Relaxed structures from a DFT study of ScZn2 (P63/mmc)

They can include metastable forms and reference structures, such as a clean host or a free molecule. Learned potentials proposed many of the starting structures, and made any amorphous part.

A crystal (ScZn2), relaxed in rev-vdW-DF2:
{"group": "P6_3/mmc", "cell": {"a": 5.242, "c": 8.396}, "sites": [["Sc", "4f", "1/3", "2/3", 0.5617], ["Zn", "2a", 0, 0, 0], ["Zn", "6h", 0.1712, 0.3423, 0.25]]}
